Relaxed surfaces of TaO2F (R32)

Miller indices refer to the conventional cell with roughly a = 13.2 Å, c = 11.7 Å. A slab's termination, or an adsorbate's site, needn't be the most stable one. Unless it was free, the lattice is the bulk crystal's, which may come from another functional.

A (21-31) slab (27 F, 54 O and 27 Ta atoms), relaxed in r2SCAN with the first 44 atoms held:
108
Lattice="8.56 0 0 3.7388 16.9734 0 0 0 28.4971" pbc="T T F"
O 7.518 2.296 11.707
F 3.739 9.025 12.007
Ta 5.52 7.869 12.057
F 9.837 7.965 12.122
O 7.225 7.152 12.226
O 11.559 16.496 12.174
F 3.338 13.82 12.462
O 3.173 4.33 12.564
Ta 8.567 1.084 12.83
F 6.201 9.683 12.847
Ta 10.518 9.796 12.87
F 9.486 14.96 12.943
F 9.332 5.487 13.018
F 1.066 2.832 13.276
Ta 7.295 11.405 13.307
O 5.523 12.237 13.307
O 2.847 11.327 13.412
O 8.813 10.176 13.502
O 1.442 0.174 13.812
O 4.97 7.549 13.908
O 8.188 12.861 14.022
Ta 2.125 4.372 14.217
Ta 3.965 12.757 14.155
O 7.549 1.304 14.368
O 2.507 8.694 14.391
O 4.635 14.512 14.718
O 7.3 15.46 14.666
O 2.872 5.931 14.877
F 10.692 13.477 14.866
Ta 8.858 14.489 14.885
O 3.142 3.116 15.133
F 6.706 10.771 15.247
Ta 3.739 7.643 15.283
Ta 5.528 16.04 15.262
O 9.976 16.019 15.392
O 9.25 4.303 15.554
O 4.304 11.903 15.759
Ta 7.127 0.502 16.109
F 5.346 1.659 16.059
F 2.884 0.598 16.174
O 4.606 9.129 16.226
O 4.011 16.758 16.278
F 4.945 6.453 16.514
O 8.519 13.937 16.616
O 6.492 8.153 7.555
O 3.675 0.929 8.39
F 6.833 4.154 8.491
F 9.496 12.232 8.504
F 1.245 0.513 8.623
F 7.898 10.466 8.975
Ta 7.155 8.665 9.052
O 6.42 1.665 9.311
O 9.153 2.774 9.466
Ta 5.008 0.562 9.645
Ta 2.295 1.728 9.598
O 3.064 3.483 9.619
O 8.438 7.447 9.703
O 3.446 14.857 9.882
Ta 7.454 3.191 10.009
O 9.361 15.855 10.169
O 5.823 8.768 10.333
Ta 9.144 11.766 10.284
O 2.009 5.84 10.63
F 5.398 3.906 10.727
O 7.887 4.913 10.807
O 3.801 1.209 10.873
Ta 3.598 4.843 10.89
O 10.14 10.387 10.973
O 9.903 13.213 10.987
Ta 10.849 14.999 11.144
F 1.397 1.053 11.229
O 4.669 6.429 11.198
Ta 8.815 6.393 11.267
O 7.615 11.673 11.447
F 7.733 2.247 16.883
Ta 3.522 2.494 16.927
F 2.591 7.715 16.931
Ta 5.328 10.649 16.888
F 6.052 15.136 17.083
O 7.088 4.883 17.43
O 1.832 2.788 17.465
O 4.366 3.987 17.52
Ta 8.806 4.093 17.453
F 6.058 12.631 17.583
O 6.736 9.968 17.942
O 6.516 0.007 17.982
O 1.231 5.542 18.002
Ta 7.488 13.864 18.176
O 4.127 10.932 18.339
Ta 5.52 5.334 18.432
O 4.075 1.369 18.547
O 8.858 8.205 18.614
F 3.707 6.26 18.977
O 6.265 7.145 19.01
F 8.505 3.306 19.143
Ta 1.809 7.046 19.087
O 7.927 15.482 19.135
Ta 5.164 0.108 19.201
O 8.266 12.698 19.169
Ta 7.195 8.66 19.321
O 2.83 8.707 19.719
O 5.752 4.44 19.877
Ta 3.885 10.125 20.021
O 5.55 9.544 20.333
O 9.884 6.494 20.63
F 5.753 0.469 20.915
F 7.922 8.89 21.024
F 3.281 11.309 21.332

A (21-31) slab (45 F, 90 O and 45 Ta atoms), relaxed in r2SCAN with the first 44 atoms held:
180
Lattice="8.56 0 0 3.7388 16.9734 0 0 0 36.6011" pbc="T T F"
O 4.304 11.903 15.759
Ta 7.127 0.502 16.109
F 5.346 1.659 16.059
F 2.884 0.598 16.174
O 4.606 9.129 16.226
O 4.011 16.758 16.278
F 4.945 6.453 16.514
O 8.519 13.937 16.616
F 7.808 2.316 16.899
Ta 3.565 2.429 16.922
Ta 5.353 10.691 16.882
F 2.533 7.593 16.995
F 6.118 15.093 17.07
F 6.412 12.439 17.328
Ta 8.902 4.038 17.359
O 7.13 4.87 17.359
O 4.454 3.96 17.464
O 1.86 2.809 17.554
O 6.788 9.781 17.864
O 6.577 0.182 17.96
O 1.236 5.494 18.074
Ta 5.572 5.39 18.207
Ta 7.471 13.978 18.269
O 4.114 1.327 18.443
O 4.335 10.911 18.42
O 8.907 8.093 18.718
O 6.242 7.145 18.77
F 3.739 6.11 18.918
Ta 1.905 7.123 18.937
O 8.218 15.538 18.929
O 8.488 12.723 19.185
Ta 5.346 0.276 19.335
F 8.313 3.404 19.299
Ta 7.135 8.673 19.314
O 3.023 8.652 19.444
O 6.036 13.91 19.606
O 5.911 4.536 19.811
F 10.692 11.265 20.111
Ta 3.913 10.109 20.161
F 8.23 10.205 20.226
O 6.213 1.762 20.278
O 5.618 9.392 20.33
F 10.291 16.059 20.566
O 1.566 6.57 20.668
O 6.57 8.166 7.526
O 3.638 0.885 8.38
F 6.908 4.109 8.364
F 9.363 12.38 8.578
F 7.951 10.424 8.996
F 1.296 0.152 9.058
Ta 7.189 8.639 9.053
O 6.422 1.629 9.307
O 0.612 2.61 9.301
Ta 5.029 0.479 9.583
O 8.525 7.435 9.646
Ta 2.313 1.616 9.654
O 3.066 3.395 9.674
Ta 7.519 3.165 9.886
O 3.448 14.743 9.892
O 9.38 15.772 10.092
O 5.821 8.636 10.303
Ta 9.148 11.777 10.34
F 5.476 3.899 10.621
O 2.119 5.826 10.627
O 8.042 4.874 10.674
O 3.865 1.073 10.868
Ta 3.644 4.743 10.913
O 10.174 10.376 10.943
O 9.945 13.184 11.115
Ta 10.859 14.967 11.141
Ta 8.912 6.387 11.193
O 4.722 6.318 11.31
F 1.49 1.283 11.418
O 7.602 11.678 11.427
O 7.604 2.367 11.637
F 3.776 8.967 12.011
O 11.474 16.624 12.009
O 7.304 7.123 12.137
Ta 5.574 7.795 12.073
F 9.887 7.974 12.079
O 3.186 4.132 12.542
F 3.432 13.949 12.537
Ta 8.455 1.144 12.834
F 6.265 9.632 12.784
Ta 10.589 9.794 12.852
F 9.417 5.516 12.995
F 9.489 14.991 13.003
O 2.884 11.349 13.321
Ta 7.288 11.408 13.32
O 5.529 12.212 13.297
F 1 2.857 13.367
O 8.862 10.205 13.406
O 1.329 0.147 13.81
O 4.993 7.526 13.904
O 8.173 12.847 13.997
Ta 3.976 12.783 14.175
Ta 2.121 4.348 14.256
O 7.431 1.33 14.357
O 2.539 8.713 14.373
O 7.297 15.476 14.657
O 2.909 5.929 14.826
O 4.669 14.482 14.77
F 10.687 13.426 14.851
Ta 8.863 14.514 14.879
O 3.164 3.107 15.118
F 6.726 10.737 15.184
Ta 3.752 7.643 15.308
Ta 5.528 16.059 15.261
O 9.989 16 15.42
O 9.264 4.334 15.538
F 4.112 0.275 21.027
Ta 6.969 3.32 20.96
F 4.614 11.931 20.987
Ta 8.941 12.015 21.022
F 7.701 7.725 21.086
F 8.016 5.058 21.294
Ta 5.72 13.65 21.41
O 3.947 14.483 21.413
O 9.829 13.567 21.529
O 7.214 12.424 21.623
O 8.391 2.436 21.947
O 3.328 9.772 21.967
O 6.627 15.125 22.084
Ta 10.946 15.001 22.26
Ta 8.992 6.58 22.36
O 5.92 3.513 22.474
O 9.476 10.941 22.493
O 1.954 0.689 22.812
O 11.596 16.779 22.804
F 9.113 15.749 22.926
Ta 7.284 16.758 22.937
O 9.762 8.168 22.994
O 1.545 5.334 23.17
Ta 8.734 1.315 23.416
Ta 10.68 9.789 23.429
O 4.608 1.296 23.503
F 5.184 13.196 23.458
O 7.598 6.434 23.595
O 11.307 14.212 23.877
Ta 5.507 2.779 24.236
F 3.721 3.842 24.2
O 3.119 11.407 24.176
F 1.304 2.796 24.31
O 7.199 2.028 24.4
F 3.351 8.788 24.604
O 7.065 16.087 24.708
Ta 3.762 12.893 24.936
F 6.105 4.521 24.99
Ta 1.908 4.744 24.99
F 9.61 10.04 25.087
F 0.725 0.37 25.178
O 8.776 5.033 25.534
O 2.759 6.252 25.549
O 5.485 7.136 25.528
Ta 7.2 6.347 25.551
F 4.511 14.851 25.769
O 8.215 7.803 25.99
O 4.924 2.296 26.107
O 5.129 12.173 26.058
Ta 5.987 16.065 26.228
O 11.072 13.088 26.39
Ta 3.907 7.554 26.548
O 2.457 3.647 26.628
O 7.22 10.389 26.705
F 2.087 8.456 27.059
O 4.635 9.344 27.142
O 2.597 0.763 27.161
Ta 8.744 9.276 27.182
Ta 3.531 2.368 27.288
F 6.934 5.608 27.255
O 6.775 14.973 27.293
Ta 5.563 10.884 27.419
O 9.741 10.906 27.858
O 4.136 6.605 27.953
Ta 10.82 12.334 28.08
O 3.912 11.732 28.433
O 8.233 8.634 28.682
F 4.069 2.702 29.024
F 6.335 11.198 29.091
F 10.242 13.566 29.355

A (10-11) slab (18 F, 36 O and 18 Ta atoms), relaxed in r2SCAN with the first 43 atoms held:
72
Lattice="8.56 0 0 -1.6071 8.4078 0 0 0 33.1326" pbc="T T F"
O 7.13 2.958 12.009
F 4.945 4.752 12.032
O 1.236 3.16 12.936
F 8.313 0.738 13.003
Ta 5.572 3.005 13.003
F 2.533 5.519 13.003
O 4.606 7.235 13.069
O 5.911 1.483 13.997
F 3.739 3.293 13.973
O 6.242 4.271 14.342
Ta 5.353 8.288 14.397
Ta 1.905 4.171 14.478
O 0.347 5.127 14.754
O 6.788 7.017 14.819
F 8.019 1.196 15.63
Ta 7.135 5.348 15.555
O 1.566 2.852 15.728
O 3.023 5.267 15.659
O 4.335 7.739 15.851
F 7.725 3.647 16.683
O 5.618 5.488 16.792
Ta 3.913 6.197 16.989
F -0.33 6.25 17.093
Ta 0.518 2.092 17.196
O 1.535 0.551 17.394
F 2.132 7.235 17.503
O 7.643 1.388 18.335
O 1.265 3.14 18.527
O 3.363 5.025 18.457
F 4.594 7.406 18.555
Ta 0.351 7.494 18.631
O 0.9 5.795 19.432
O -1.354 7.522 19.367
Ta 2.132 4.445 19.708
O 2.847 0.166 19.843
Ta 7.295 0.286 19.789
O 5.523 1.014 20.189
F 3.338 2.808 20.212
O 8.188 1.217 21.116
Ta 3.965 1.061 21.183
F 0.926 3.575 21.183
O 2.999 5.292 21.249
F 5.099 7.203 21.183
F 3.58 4.004 7.491
F 1.082 4.652 7.952
Ta 2.418 3.834 8.949
O 3.15 1.991 9.121
O 0.989 3.178 10.149
O 3.134 4.996 10.133
O 5.289 6.834 10.341
F 7.881 1.044 10.397
Ta 3.452 0.98 10.661
O 2.657 7.717 10.724
Ta 3.976 6.397 11.335
O 1.826 0.847 11.451
Ta 0.314 2.169 11.547
O 4.433 2.116 11.708
F 2.161 1.365 22.244
O 2.854 8.022 22.289
O 4.636 2.357 22.549
Ta 3.771 6.354 22.453
Ta 0.249 2.114 22.712
O 7.258 3.304 22.823
O 5.224 5.309 23.178
Ta 5.602 3.49 23.636
O 8.362 0.904 23.861
O 1.265 3.366 23.978
O 2.704 5.964 24.019
O 3.962 3.621 24.951
Ta 2.345 4.399 24.981
F 6.363 2.929 25.255
F 1.724 4.689 26.715

A (01-12) slab (18 F, 36 O and 18 Ta atoms), relaxed in r2SCAN with the first 32 atoms held:
72
Lattice="8.56 0 0 0 13.1931 0 0 0 26.2582" pbc="T T F"
O 4.63 12.132 10.929
O 4.454 5.535 11.049
Ta 0.342 5.662 11.08
F 8.313 3.629 11.25
O 8.395 0.832 11.354
Ta 6.96 2.091 11.811
O 7.13 5.986 11.846
O 2.872 8.685 11.86
O 7.225 11.602 11.954
O 5.911 3.597 12.491
Ta 5.52 12.036 12.549
O 5.942 0.759 12.612
Ta 5.572 5.407 12.655
O 1.236 5.57 12.699
F 1.277 12.014 12.663
F 4.945 7.379 12.977
O 4.97 10.207 12.974
F 8.019 2.359 13.595
F 3.739 5.031 13.595
Ta 3.739 8.976 13.595
F 3.739 12.532 13.595
F 2.533 7.379 14.214
O 2.507 10.207 14.216
Ta 1.905 5.407 14.535
O 6.242 5.57 14.491
F 6.201 12.014 14.527
O 1.535 0.759 14.579
Ta 1.958 12.036 14.641
O 1.566 3.597 14.699
O 0.253 11.602 15.236
O 0.347 5.986 15.344
O 4.606 8.685 15.33
O 5.853 2.258 7.11
F 4.013 11.919 7.62
F 4.741 6.225 8.07
Ta 5.04 2.338 8.612
O 3.94 3.84 8.7
F 3.874 0.824 8.928
O 2.861 7.431 9.28
O 7.559 12.341 9.307
Ta 3.594 5.597 9.431
Ta 3.488 11.913 9.409
F 7.862 5.412 9.477
O 3.073 10.137 9.452
O 1.852 12.537 9.838
O 1.867 5.116 9.992
O 6.227 2.235 10.066
Ta 1.995 8.701 10.288
F 0.624 10.193 10.411
O 0.583 7.517 10.72
Ta 0.022 12.281 10.699
Ta 0.641 2.059 15.586
O 7.676 0.929 16.044
Ta 7.157 5.608 16.024
O 3.024 5.469 16.205
F 7.875 3.757 16.263
O 2.817 12.176 16.346
F 6.648 10.202 16.372
Ta 7.405 12.311 16.432
O 6.797 7.332 16.606
O 1.575 2.076 17.047
Ta 5.489 8.752 17.038
O 5.752 4.921 17.285
O 5.534 12.571 17.256
Ta 4.071 5.555 17.688
O 4.226 10.094 17.771
Ta 3.954 11.906 17.771
O 4.366 7.339 17.889
O 8.265 12.066 17.906
F 6.438 8.963 18.662
F 3.319 4.829 19.219
F 3.434 12.568 19.424

A (11-20) slab (18 F, 36 O and 18 Ta atoms), relaxed in r2SCAN with the first 30 atoms held:
72
Lattice="8.56 0 0 -3.2141 10.4261 0 0 0 28.1661" pbc="T T F"
F 4.28 0 12.52
Ta -1.607 5.213 12.499
Ta 5.339 1.784 12.788
O 6.086 3.478 12.79
O -0.74 6.948 12.79
Ta 0.007 8.642 12.788
O 3.904 2.241 14.047
O 1.442 8.185 14.047
O 6.356 0.983 14.12
F -0.401 4.595 14.096
F 5.747 5.831 14.096
O -1.011 9.443 14.12
F 0 0 15.54
O 1.784 3.464 15.489
O 3.561 6.962 15.489
Ta 3.556 2.698 15.813
Ta 1.79 7.728 15.813
O 7.668 2.666 15.94
O 4.45 4.317 15.905
O 0.896 6.109 15.905
O -2.322 7.76 15.94
Ta 6.779 1.046 16.035
Ta -1.433 9.38 16.035
F 2.462 0.932 16.058
Ta 0.227 4.273 16.068
Ta 5.119 6.153 16.068
F 2.884 9.494 16.058
F -1.607 5.213 16.444
O 5.074 1.641 16.47
O 0.272 8.785 16.47
O 2.95 2.736 7.289
O 2.386 7.788 7.386
F 7.422 0.7 7.68
F 4.583 4.823 8.483
O 5.155 1.968 8.896
Ta 3.257 2.386 8.933
O 5.947 7.888 8.94
O 0.027 8.586 8.882
F -1.45 5.302 8.977
Ta 1.913 7.984 9.02
O 2.339 0.738 9.112
F 0.967 6.045 9.072
O -0.661 2.683 9.332
Ta 6.65 0.984 9.392
O 2.622 9.699 9.404
Ta 5.133 6.323 9.488
Ta -1.48 9.426 9.527
Ta 0.199 4.236 9.615
O 1.954 3.659 9.72
O 3.475 6.933 9.855
F 5.264 10.332 9.883
O 5.742 5.853 11.208
O 6.443 1.233 11.293
F 3.989 2.352 11.305
F 1.234 8.029 11.284
O -1.172 9.246 11.307
O -0.23 4.591 11.387
O 7.254 0.718 17.894
F 3.25 2.79 17.943
O 0.347 4.193 17.914
O 4.999 6.233 17.912
F 2.104 7.641 17.933
O -1.912 9.706 17.887
F 2.67 5.216 18.532
Ta 8.558 0.001 19.011
O 0.978 1.691 19.093
Ta 1.679 3.429 19.085
Ta 3.67 6.993 19.089
O 4.376 8.728 19.096
O 1.601 3.9 20.727
O 3.756 6.519 20.729
F 8.543 0.01 20.882
